Relaxed structures: P-3m1 MgBr2(0001) on P63/mmc WS2(0001)

9 cells of MgBr2(0001) on 13 of WS2(0001), with [1-210] along [7-5-20]; the film is strained by −0.4% and −0.4% in the plane and +0.8% along its normal. The learned potential PET-MAD placed the film on the substrate, for up to three pairs of terminations. DFT then relaxed up to 6 Å on each side of the interface, with the rest of the substrate held and the rest of the film rigid, and the same atoms of each slab alone.

The interface (54 Br, 27 Mg, 104 S and 52 W atoms), relaxed in r2SCAN+rVV10:
237
Lattice="-3.1674 10.9722 0 -7.9185 -8.2292 0 0 0 53.76" pbc="T T F"
S -7.917 -4.573 6.559
S -4.75 -4.573 6.559
S -9.501 -1.83 6.559
S -6.334 -1.83 6.559
S -3.166 -1.83 6.559
S -7.917 0.913 6.559
S -4.75 0.913 6.559
S -1.583 0.913 6.559
S -9.501 3.656 6.559
S -6.334 3.656 6.559
S -3.166 3.656 6.559
S -4.75 6.4 6.559
S -3.166 9.143 6.559
W -7.919 -6.402 8.12
W -6.335 -3.659 8.12
W -7.919 -0.916 8.12
W -4.752 -0.916 8.12
W -1.584 -0.916 8.12
W -9.503 1.827 8.12
W -6.335 1.827 8.12
W -3.168 1.827 8.12
W -7.919 4.57 8.12
W -4.752 4.57 8.12
W -1.584 4.57 8.12
W -6.335 7.314 8.12
W -3.168 7.314 8.12
S -7.918 -4.572 9.683
S -4.751 -4.572 9.683
S -9.502 -1.829 9.683
S -6.335 -1.829 9.683
S -3.167 -1.829 9.683
S -7.918 0.914 9.683
S -4.751 0.914 9.683
S -1.584 0.914 9.683
S -9.502 3.657 9.683
S -6.335 3.657 9.683
S -3.167 3.657 9.683
S -4.751 6.4 9.683
S -3.167 9.144 9.683
S -7.919 -6.401 12.735
S -6.335 -3.657 12.735
S -7.919 -0.914 12.735
S -4.751 -0.914 12.735
S -1.584 -0.914 12.735
S -9.502 1.829 12.735
S -6.335 1.829 12.735
S -3.167 1.829 12.735
S -7.918 4.572 12.735
S -4.751 4.572 12.735
S -1.584 4.572 12.735
S -6.335 7.315 12.735
S -3.167 7.315 12.735
W -7.918 -4.572 14.297
W -4.751 -4.572 14.297
W -9.502 -1.829 14.297
W -6.335 -1.829 14.297
W -3.167 -1.829 14.297
W -7.918 0.914 14.297
W -4.751 0.914 14.297
W -1.584 0.914 14.297
W -9.502 3.657 14.297
W -6.335 3.657 14.297
W -3.167 3.657 14.297
W -4.751 6.401 14.297
W -3.167 9.144 14.297
S -7.919 -6.401 15.859
S -6.335 -3.657 15.859
S -7.919 -0.914 15.859
S -4.751 -0.914 15.859
S -1.584 -0.914 15.859
S -9.502 1.829 15.859
S -6.335 1.829 15.859
S -3.167 1.829 15.859
S -7.918 4.572 15.859
S -4.751 4.572 15.859
S -1.584 4.572 15.859
S -6.335 7.315 15.859
S -3.167 7.315 15.859
S -7.918 -4.572 18.945
S -4.751 -4.572 18.945
S -9.502 -1.829 18.945
S -6.335 -1.829 18.945
S -3.167 -1.829 18.945
S -7.918 0.914 18.945
S -4.751 0.914 18.945
S -1.584 0.914 18.945
S -9.502 3.657 18.945
S -6.335 3.657 18.945
S -3.167 3.657 18.945
S -4.751 6.401 18.945
S -3.167 9.144 18.945
W -7.919 -6.401 20.507
W -6.335 -3.657 20.507
W -7.919 -0.914 20.507
W -4.751 -0.914 20.507
W -1.584 -0.914 20.507
W -9.502 1.829 20.507
W -6.335 1.829 20.507
W -3.167 1.829 20.507
W -7.918 4.572 20.507
W -4.751 4.572 20.507
W -1.584 4.572 20.507
W -6.335 7.315 20.507
W -3.167 7.315 20.507
S -7.918 -4.572 22.069
S -4.751 -4.572 22.069
S -9.502 -1.829 22.069
S -6.335 -1.829 22.069
S -3.167 -1.829 22.069
S -7.918 0.914 22.069
S -4.751 0.914 22.069
S -1.584 0.914 22.069
S -9.502 3.657 22.069
S -6.335 3.657 22.069
S -3.167 3.657 22.069
S -4.751 6.401 22.069
S -3.167 9.144 22.069
S -7.927 -6.4 25.197
S -6.335 -3.661 25.199
S -7.914 -0.921 25.183
S -4.745 -0.913 25.195
S -1.588 -0.913 25.195
S -9.507 1.828 25.177
S -6.329 1.834 25.181
S -3.164 1.834 25.2
S -7.922 4.578 25.189
S -4.745 4.576 25.198
S -1.582 4.566 25.2
S -6.334 7.315 25.201
S -3.167 7.309 25.191
W -7.917 0.915 26.733
W -9.505 3.654 26.746
W -6.336 3.662 26.748
W -3.167 9.141 26.747
W -7.917 -4.574 26.764
W -4.751 -4.571 26.761
W -9.496 -1.829 26.753
W -6.331 -1.827 26.753
W -3.167 -1.828 26.762
W -4.751 0.919 26.753
W -1.585 0.913 26.763
W -3.167 3.66 26.765
W -4.749 6.402 26.762
S -7.916 -6.411 28.322
S -6.332 -3.654 28.324
S -7.911 -0.905 28.302
S -4.751 -0.907 28.318
S -1.577 -0.921 28.322
S -9.497 1.82 28.296
S -6.345 1.833 28.299
S -3.171 1.829 28.326
S -7.926 4.564 28.31
S -4.758 4.572 28.323
S -1.578 4.575 28.328
S -6.334 7.314 28.328
S -3.157 7.315 28.315
Br -7.451 -5.01 31.794
Br -4.818 -2.283 31.799
Br -8.527 -1.363 31.817
Br -2.169 0.469 31.793
Br -5.865 1.364 31.822
Br -9.558 2.308 31.832
Br -3.231 4.118 31.79
Br -6.911 5.036 31.806
Br -4.293 7.791 31.803
Mg -6.929 -2.889 33.303
Mg -4.279 -0.15 33.305
Mg -7.981 0.767 33.326
Mg -1.644 2.601 33.293
Mg -5.333 3.51 33.306
Mg -9.033 4.439 33.311
Mg -2.71 6.254 33.304
Mg -6.397 7.172 33.3
Mg -3.761 9.921 33.309
Br -7.983 -7.145 34.822
Br -5.34 -4.407 34.822
Br -9.041 -3.501 34.819
Br -2.705 -1.668 34.822
Br -6.394 -0.763 34.826
Br -10.101 0.162 34.827
Br -3.75 1.989 34.821
Br -7.447 2.909 34.826
Br -4.812 5.648 34.821
Br -7.446 -5.016 38.069
Br -4.807 -2.273 38.069
Br -8.502 -1.359 38.069
Br -2.167 0.47 38.069
Br -5.863 1.384 38.069
Br -9.558 2.298 38.069
Br -3.223 4.127 38.069
Br -6.918 5.041 38.069
Br -4.279 7.784 38.069
Mg -6.919 -2.883 39.573
Mg -4.279 -0.14 39.573
Mg -7.974 0.774 39.573
Mg -1.639 2.603 39.573
Mg -5.335 3.517 39.573
Mg -9.03 4.432 39.573
Mg -2.695 6.26 39.573
Mg -6.391 7.175 39.573
Mg -3.751 9.918 39.573
Br -7.974 -7.15 41.077
Br -5.334 -4.407 41.077
Br -9.03 -3.493 41.077
Br -2.695 -1.664 41.077
Br -6.39 -0.75 41.077
Br -10.085 0.165 41.077
Br -3.751 1.994 41.077
Br -7.446 2.908 41.077
Br -4.806 5.651 41.077
Br -7.443 -5.02 44.385
Br -4.804 -2.277 44.385
Br -8.499 -1.363 44.385
Br -2.164 0.466 44.385
Br -5.86 1.38 44.385
Br -9.555 2.295 44.385
Br -3.22 4.123 44.385
Br -6.915 5.038 44.385
Br -4.276 7.781 44.385
Mg -6.917 -2.889 45.889
Mg -4.277 -0.146 45.889
Mg -7.973 0.768 45.889
Mg -1.638 2.597 45.889
Mg -5.333 3.512 45.889
Mg -9.028 4.426 45.889
Mg -2.694 6.255 45.889
Mg -6.389 7.169 45.889
Mg -3.75 9.912 45.889
Br -7.971 -7.153 47.399
Br -5.332 -4.41 47.399
Br -9.027 -3.495 47.399
Br -2.692 -1.667 47.399
Br -6.388 -0.752 47.399
Br -10.083 0.162 47.399
Br -3.748 1.991 47.399
Br -7.443 2.905 47.399
Br -4.804 5.648 47.399

The strained slab of P-3m1 MgBr2(0001) alone (54 Br and 27 Mg atoms), relaxed in r2SCAN+rVV10:
81
Lattice="-3.1674 10.9722 0 -7.9185 -8.2292 0 0 0 28.8" pbc="T T F"
Br -7.459 -5.026 6.582
Br -4.818 -2.286 6.583
Br -8.512 -1.37 6.581
Br -2.177 0.458 6.581
Br -5.871 1.376 6.58
Br -9.568 2.288 6.581
Br -3.235 4.115 6.58
Br -6.929 5.033 6.582
Br -4.287 7.774 6.581
Mg -6.931 -2.891 8.091
Mg -4.292 -0.149 8.09
Mg -7.986 0.766 8.09
Mg -1.653 2.596 8.092
Mg -5.347 3.511 8.091
Mg -9.044 4.425 8.09
Mg -2.708 6.252 8.09
Mg -6.401 7.167 8.091
Mg -3.764 9.912 8.089
Br -7.985 -7.158 9.593
Br -5.345 -4.415 9.596
Br -9.039 -3.502 9.597
Br -2.706 -1.672 9.594
Br -6.398 -0.759 9.593
Br -10.097 0.155 9.593
Br -3.763 1.985 9.594
Br -7.457 2.901 9.594
Br -4.816 5.641 9.597
Br -7.455 -5.024 12.89
Br -4.816 -2.281 12.89
Br -8.511 -1.367 12.89
Br -2.176 0.462 12.89
Br -5.872 1.376 12.89
Br -9.567 2.291 12.89
Br -3.232 4.119 12.89
Br -6.928 5.034 12.89
Br -4.288 7.777 12.89
Mg -6.928 -2.891 14.394
Mg -4.288 -0.148 14.394
Mg -7.983 0.767 14.394
Mg -1.649 2.595 14.394
Mg -5.344 3.51 14.394
Mg -9.039 4.424 14.394
Mg -2.704 6.253 14.394
Mg -6.4 7.167 14.394
Mg -3.76 9.91 14.394
Br -7.983 -7.158 15.898
Br -5.343 -4.415 15.898
Br -9.039 -3.5 15.898
Br -2.704 -1.672 15.898
Br -6.399 -0.757 15.898
Br -10.095 0.157 15.898
Br -3.76 1.986 15.898
Br -7.455 2.9 15.898
Br -4.816 5.643 15.898
Br -7.452 -5.028 19.205
Br -4.813 -2.285 19.205
Br -8.508 -1.371 19.205
Br -2.174 0.458 19.205
Br -5.869 1.373 19.205
Br -9.564 2.287 19.205
Br -3.229 4.116 19.205
Br -6.925 5.03 19.205
Br -4.285 7.773 19.205
Mg -6.926 -2.897 20.709
Mg -4.287 -0.154 20.709
Mg -7.982 0.761 20.709
Mg -1.647 2.589 20.709
Mg -5.342 3.504 20.709
Mg -9.038 4.418 20.709
Mg -2.703 6.247 20.709
Mg -6.398 7.161 20.709
Mg -3.759 9.904 20.709
Br -7.98 -7.161 22.22
Br -5.341 -4.418 22.22
Br -9.036 -3.503 22.22
Br -2.701 -1.674 22.22
Br -6.397 -0.76 22.22
Br -10.092 0.154 22.22
Br -3.757 1.983 22.22
Br -7.452 2.897 22.22
Br -4.813 5.64 22.22
